Relaxed structures: amorphous Si84Al16 oxynitride with 51% N

A learned potential made each cell by melting and quenching, and DFT then relaxed it at 0 K.

A cell of the glass, with its volume free (Al7N31O30Si33), relaxed in r2SCAN+rVV10:
101
Lattice="10.4996 0 0 0 10.4996 0 0 0 10.4996" pbc="T T T"
O 6.071 6.925 0.115
N 1.464 1.609 0.152
N 8.098 1.459 0.341
Si 8.379 3.161 0.402
Si 0.9 3.21 0.477
O 2.753 9.88 0.603
O 8.601 6.684 0.752
Si 4.943 1.202 1.157
N 9.865 3.374 1.248
Si 10.165 6.635 1.221
N 3.693 7.665 1.256
Si 2.144 0.633 1.405
N 5.217 2.915 1.395
Si 5.141 6.888 1.45
Si 10.408 9.573 1.485
O 6.104 0.154 1.612
Si 7.732 0.414 1.634
Si 3.651 4.001 1.565
N 1.87 4.033 1.676
N 7.637 4.145 1.675
O 8.76 9.661 1.667
N 4.866 5.277 1.816
N 0.461 8 1.904
O 3.554 1.156 2.062
Si 6.063 4.166 2.192
Al 2.279 7.821 2.411
N 0.868 0.179 2.451
Si 9.134 4.242 2.552
O 6.03 7.559 2.631
N 10.036 5.678 2.681
O 7.911 1.052 3.151
Si 1.982 4.501 3.327
N 3.485 3.823 3.426
O 1.95 6.26 3.393
O 2.546 8.79 3.818
O 6.088 4.196 4
Si 0.386 6.154 4.1
Si 6.566 7.583 4.122
Al 0.659 0.492 4.274
N 8.809 3.911 4.257
N 7.649 8.861 4.324
O 7.505 6.258 4.378
Si 7.998 0.081 4.458
O 0.333 2.15 4.552
Si 4.561 3.635 4.659
O 4.709 10.085 4.708
O 5.002 2.123 4.787
N 0.989 4.619 4.839
Si 7.474 4.742 4.949
N 9.637 10.181 4.94
Si 9.13 8.579 5.107
Si 3.238 9.473 5.05
Si 10.171 3.428 5.208
N 10.204 7.21 5.228
O 5.371 7.471 5.206
O 2.221 0.294 5.441
O 6.97 0.672 5.597
Si 5.324 0.795 5.63
O 4.015 4.354 5.986
Al 2.352 4.284 6.547
N 3.343 8.56 6.507
N 7.278 4.635 6.611
Si 4.925 7.882 6.728
O 8.662 8.229 6.75
N 9.772 3.476 6.874
Si 2.698 1.06 7.035
Si 10.062 7.25 6.995
N 4.433 0.896 7.082
N 1.891 2.563 7.115
O 5.95 9.07 7.273
O 1.811 5.467 7.689
O 5.046 6.597 7.652
Si 8.525 4.4 7.805
O 9.755 5.823 7.843
N 0.64 8.16 7.774
Si 2.241 8.781 7.814
Al 6.015 5.219 7.883
Al 7.576 9.147 7.916
Si 0.371 2.704 7.961
N 2.016 0.003 8.185
O 7.385 0.377 8.425
Al 5.246 0.163 8.634
N 10.093 1.275 8.575
O 5.438 3.824 8.699
Si 0.748 5.377 8.908
O 7.499 5.651 8.903
Si 8.453 1.456 9.129
N 8.265 3.234 9.139
N 2.658 8.019 9.238
N 0.606 3.765 9.338
O 7.991 8.232 9.279
Si 0.85 0.452 9.444
Al 0.865 8.056 9.673
O 4.959 9.307 9.705
N 4.842 1.397 9.948
Si 4.779 3.062 9.899
Si 7.561 6.894 10.025
N 0.507 6.349 10.25
N 0.188 9.65 10.293
O 3.48 3.888 10.377
Si 3.636 8.697 10.39

A cell of the glass, with its volume free (Al6N32O31Si35), relaxed in r2SCAN+rVV10:
104
Lattice="10.7344 0 0 0 10.7344 0 0 0 10.7344" pbc="T T T"
O 6.432 4.969 0.443
Si 6.252 3.369 0.553
Si 9.607 10.588 0.617
O 7.836 2.786 0.814
Si 7.669 5.945 0.921
N 4.302 9.167 0.856
O 2.19 10.646 1.18
N 0.3 6.221 1.323
N 7.056 7.476 1.283
O 9.227 9.203 1.384
N 10.033 1.09 1.643
Si 0.666 2.131 1.552
O 3.204 6.772 1.601
O 5.286 3.067 1.83
N 10.57 3.566 1.861
Al 5.546 8.284 1.916
Si 3.476 10.141 1.977
Al 9.037 2.53 2.137
Si 1.641 6.834 2.086
Si 7.999 8.583 2.237
Si 10.182 5.09 2.295
N 8.48 5.392 2.341
O 1.041 8.364 2.315
O 4.567 0.504 2.525
N 6.694 9.527 2.737
O 1.586 1.723 2.816
O 4.903 5.276 3.089
O 7.045 1.287 3.236
Si 3.807 6.447 3.156
Si 5.933 0.109 3.34
Si 4.765 3.678 3.265
O 8.703 7.811 3.527
O 3.206 3.497 3.626
N 2.152 6.108 3.64
N 4.827 7.752 3.638
N 2.766 9.741 3.658
Si 1.235 8.959 3.776
N 8.826 3.025 3.917
Si 8.514 6.224 3.858
Al 1.843 0.648 4.088
N 10.224 5.506 4.129
Si 7.33 2.427 4.352
N 5.73 3.146 4.565
O 0.421 10.219 4.596
O 0.756 3.325 4.931
Si 9.937 3.865 4.91
Si 1.004 6.22 4.926
O 0.918 7.87 4.888
O 5.129 10.625 4.919
Si 2.401 3.137 4.997
Al 4.073 8.933 4.978
N 7.377 5.878 5.055
N 2.778 1.521 5.333
Al 5.986 7.197 5.302
N 7.306 1.932 5.932
Si 4.102 0.796 6.038
O 7.071 8.373 6.005
O 2.998 4.06 6.171
N 4.378 7.546 6.186
Si 10.478 9.82 6.209
Si 5.943 2.918 6.285
N 8.857 10.283 6.254
N 9.218 4.192 6.452
Si 7.781 5.153 6.565
N 1.074 5.86 6.573
O 3.476 10.125 6.659
Si 8.348 1.028 6.842
N 10.05 8.232 6.791
Si 8.324 8.747 6.908
O 6.449 4.26 7.039
O 9.788 1.734 7.063
O 0.888 10.521 7.145
N 4.924 1.792 7.174
Si 2.25 4.585 7.548
Si 0.585 7.249 7.474
Si 9.899 3.216 7.732
O 8.015 6.264 7.685
Si 3.583 7.354 7.677
N 2.013 8.172 7.667
Si 2.222 9.829 7.77
N 0.773 3.549 7.996
O 3.19 5.851 8.081
N 7.419 0.918 8.278
N 8.019 8.783 8.64
Si 5.714 1.296 8.656
O 2.954 3.617 8.88
O 10.634 6.855 9.002
Al 8.646 7.09 9.042
O 4.289 8.1 8.986
O 9.004 3 9.14
Si 7.338 10.182 9.281
N 2.752 10.37 9.317
N 5.566 10.434 9.337
Si 1.511 3.319 9.542
N 6.188 2.462 9.838
Si 7.925 1.97 9.882
Si 4.237 9.463 9.884
O 0.883 4.667 10.24
O 0.158 10.292 10.328
Si 1.62 0.291 10.442
Si 10.57 5.865 10.425
N 8.875 5.973 10.45
N 8.221 0.334 10.487
N 1.387 2.008 10.655

A cell of the glass, with its volume free (Al6N30O28Si32), relaxed in r2SCAN+rVV10:
96
Lattice="10.3188 0 0 0 10.3188 0 0 0 10.3188" pbc="T T T"
O 3.845 0.245 0.012
O 6.497 10.311 0.053
Si 2.515 1.085 0.431
Si 2.72 3.866 0.375
N 5.232 5.867 0.558
Si 8.802 7.338 0.592
O 7.337 2.394 0.67
N 1.252 4.61 0.697
Si 5.969 7.398 0.716
Al 1.136 8.785 0.651
N 9.569 5.89 0.864
Si 5.149 10.296 1.034
O 9.66 8.736 1.172
N 4.945 8.584 1.365
N 7.481 7.327 1.635
N 3.822 3.759 1.667
Si 10.186 4.54 1.747
O 9.283 3.197 2.04
Si 4.57 5.254 2.014
N 2.473 1.502 2.092
N 2.19 8.995 2.101
N 5.191 1.1 2.217
Si 7.934 2.19 2.188
O 3.583 6.497 2.441
Si 3.645 8.138 2.384
Si 4.021 2.212 2.549
O 0.189 0.264 2.661
Si 9.292 9.545 2.661
Si 1.776 0.181 2.845
N 8.051 0.43 2.765
O 5.711 4.905 3.154
O 0.377 5.072 3.198
Si 7.931 7.111 3.34
N 7.083 2.525 3.715
N 9.335 8.122 3.745
O 6.553 7.621 3.917
N 4.043 8.719 3.916
N 4.308 2.809 4.18
Si 5.856 3.654 4.212
O 8.223 5.691 4.187
Si 7.297 0.825 4.286
O 1.992 0.256 4.436
Si 1.162 4.778 4.546
N 2.792 5.179 4.817
Si 5.466 8.425 4.764
Si 2.781 9.255 4.911
N 1.397 3.101 4.963
Si 3.086 3.515 5.122
N 6.293 9.921 5.109
Si 0.121 7.742 5.217
N 1.789 7.927 5.166
N 8.478 0.965 5.642
Si 8.725 5.221 5.684
N 0.098 5.84 5.76
Al 3.14 6.696 5.794
N 6.001 4.383 5.86
N 4.999 7.226 5.929
O 3.684 9.798 6.108
N 8.955 3.628 6.178
Al 0.336 2.592 6.383
N 6.319 1.868 6.53
N 9.635 8.536 6.493
Si 5.954 5.989 6.559
Si 6.308 0.132 6.723
Si 7.998 2.323 6.703
O 3.771 3.312 6.708
O 7.715 6.317 6.696
Si 9.212 10.183 6.744
Si 5.415 3.193 7.049
N 0.056 0.957 7.326
Si 1.066 5.404 7.34
O 2.421 6.203 7.318
O 1.3 3.746 7.505
Al 8.433 7.805 7.676
N 7.651 9.649 7.714
Si 3.574 10.056 7.685
O 2.819 1.228 7.797
O 5.396 5.786 8.046
N 5.228 9.985 7.972
O 2.337 9.193 8.232
Al 2.867 3.022 8.277
Al 1.32 0.316 8.412
O 8.103 2.372 8.38
O 0.112 5.707 8.588
N 5.493 3.179 8.759
Si 6.456 9.461 9.016
O 8.838 7.684 9.345
O 3.498 4.568 9.37
Si 5.365 4.897 9.417
Si 7.118 3.053 9.505
O 6.332 7.906 9.49
O 7.117 4.667 9.671
N 2.305 2.46 9.896
Si 0.619 5.922 10.138
O 1.218 0.109 10.219
O 1.407 7.307 10.184

A cell of the glass, with its volume free (Al6N30O28Si32), relaxed in r2SCAN+rVV10:
96
Lattice="10.5012 0 0 0 10.5012 0 0 0 10.5012" pbc="T T T"
Si 5.105 3.515 0.227
N 9.521 7.094 0.279
O 3.9 8.307 0.399
O 10.282 1.615 0.471
Si 0.671 2.98 0.542
Si 9.21 5.409 0.693
Si 10.313 8.55 0.666
Si 5.425 8.698 0.661
Si 6.243 6.008 0.915
N 5.771 10.343 0.857
N 1.457 8.394 1.085
O 4.808 2.295 1.297
N 10.323 4.281 1.334
O 5.256 4.768 1.334
N 7.69 5.407 1.523
N 6.015 7.508 1.683
N 1.853 2.792 1.88
O 9.597 9.338 1.923
Si 5.144 0.878 1.972
Al 2.238 9.23 2.516
O 7.491 3.018 2.723
Si 0.773 3.964 2.727
N 3.678 0.274 2.788
Si 2.369 1.462 2.808
O 1.22 0.258 2.936
Si 7.184 4.687 2.992
O 1.454 5.349 3.188
Si 6.444 7.868 3.276
O 5.992 0.906 3.412
Si 9.471 8.748 3.42
N 10.375 2.806 3.644
O 2.488 7.937 3.646
O 7.924 8.388 3.603
O 10.461 7.511 3.663
O 5.375 8.99 3.691
Si 8.763 3.122 3.825
O 6.344 6.27 3.804
N 8.549 4.825 4.009
Si 1.404 6.778 4.042
O 5.818 4.067 4.164
Al 0.309 1.167 4.295
O 2.224 1.877 4.438
Al 6.318 2.296 4.542
O 9.894 10.002 4.484
Si 4.786 10.362 4.466
N 8.068 2.298 5.13
Si 5.752 5.445 5.155
N 4.797 1.499 5.449
O 3.387 3.875 5.644
Si 8.589 5.316 5.621
N 1.579 6.216 5.609
Si 3.249 2.27 5.716
O 8.889 6.908 5.734
N 4.391 6.263 5.755
O 6.474 7.796 5.854
N 4.379 9.505 5.961
N 10.329 1.384 6.151
O 6.983 5.126 6.193
Si 2.935 5.388 6.224
Si 9.757 10.131 6.213
Si 4.896 7.894 6.304
Si 9.075 2.709 6.483
N 9.699 4.379 6.507
Si 7.956 7.952 6.603
N 8.352 9.536 6.711
N 0.728 9.73 7.049
N 2.71 1.401 7.088
Al 0.575 5.666 7.073
Al 4.465 0.484 7.154
Si 1.096 0.914 7.334
N 8.021 2.714 7.784
N 2.275 5.09 7.755
O 4.944 7.618 7.913
N 7.769 7.109 8.105
N 10.479 7.122 8.087
Si 0.64 8.659 8.39
N 5.737 0.706 8.497
O 0.228 1.342 8.634
Si 6.993 1.875 8.794
Al 7.667 4.198 8.776
Si 6.271 7.364 8.806
O 2.168 8.426 8.958
Si 9.183 6.715 9.081
Si 2.512 4.71 9.364
N 8.976 5.079 9.524
N 8.014 0.725 9.676
N 6.436 3.234 9.721
O 1.334 3.621 9.731
N 10.232 9.476 9.71
Si 9.74 0.63 9.752
O 3.854 3.894 9.791
O 6.018 6.099 9.807
N 6.417 8.674 9.787
Si 6.565 10.324 9.757
O 2.473 6.09 10.283
Si 2.472 7.717 10.404

A cell of the glass, with its volume free (Al7N31O30Si33), relaxed in r2SCAN+rVV10:
101
Lattice="10.6453 0 0 0 10.6453 0 0 0 10.6453" pbc="T T T"
Si 7.787 5.782 0.254
Si 4.883 6.08 0.347
Si 9.515 3.04 0.38
O 4.4 4.564 0.556
N 9.463 4.969 0.573
Si 3.444 3.352 1.006
O 3.888 7.198 0.957
O 1.345 6.428 1.056
N 6.356 6.165 1.192
Si 2.372 7.739 1.182
N 5.366 10.601 1.203
O 2.088 3.929 1.617
N 10.367 9.063 1.586
Al 7.051 10.064 1.565
O 4.289 2.321 1.943
O 9.532 2.86 2.094
N 7.442 8.421 2.402
Si 4.696 0.843 2.508
Al 9.518 4.747 2.512
Si 9.022 8.987 2.604
Si 6.868 6.858 2.661
N 2.215 8.531 2.687
N 8.404 0.03 2.842
N 8.053 5.644 3.001
Al 9.681 1.395 3.188
Si 0.759 9.365 3.196
Al 1.713 4.297 3.271
N 0.59 0.482 3.384
N 3.418 0.272 3.488
O 5.975 0.726 3.636
O 0.15 4.919 3.556
O 1.914 2.716 3.94
N 10.005 8.57 3.942
Si 3.11 9.258 3.975
Si 2.022 1.153 4.079
O 6.301 3.579 4.137
O 2.799 5.323 4.145
Si 7.415 0.309 4.232
Si 7.032 5.079 4.21
N 6.011 6.469 4.194
O 4.393 8.475 4.555
N 8.34 1.685 4.922
N 1.745 9.391 4.968
Si 7.244 3.004 5.36
Si 5.012 7.222 5.393
N 8.037 4.512 5.502
Si 9.804 8.116 5.478
Si 2.899 5.095 5.712
O 2.18 1.1 5.819
N 7.554 10.067 5.793
N 8.378 7.295 5.872
O 3.417 3.593 6.099
O 4.016 6.199 6.181
Si 1.269 10.071 6.444
O 1.48 5.263 6.535
Si 7.878 0.978 6.591
Si 8.406 5.688 6.617
N 6.596 2.105 6.664
Si 7.356 8.519 6.653
Si 2.782 2.296 6.834
N 5.774 7.924 6.837
N 10.62 8.671 6.824
O 0.002 0.505 6.873
O 9.885 3.518 7.343
O 4.045 1.571 7.531
O 9.829 5.883 7.47
Si 0.518 4.528 7.641
O 7.144 5.663 7.604
N 1.544 2.788 7.895
O 2.017 10.04 7.873
Si 5.479 2.127 7.99
Al 9.667 10.044 7.953
N 8.639 0.982 8.145
Al 10.399 1.986 8.059
N 8.278 8.698 8.13
Al 9.895 7.526 8.169
O 5.362 3.705 8.337
Si 5.035 7.776 8.454
O 3.469 8.119 8.451
Si 6.178 5.02 8.723
N 6.064 1.12 9.249
Si 2.713 9.372 9.168
N 1.031 4.849 9.324
N 5.179 6.263 9.276
N 5.805 8.924 9.491
O 10.426 9.959 9.486
Si 1.521 3.174 9.589
Si 7.727 0.993 9.67
Si 7.488 8.729 9.681
O 3.692 10.545 9.679
N 10.481 7.358 9.823
O 7.26 4.643 9.876
N 0.045 2.41 10.015
Si 5.222 10.481 10.121
O 2.916 2.685 10.251
O 7.973 7.271 10.253
Si 0.345 5.91 10.495
N 7.865 10.157 10.544
O 8.151 2.242 10.629
N 1.923 8.843 10.581
Si 0.207 8.875 10.598
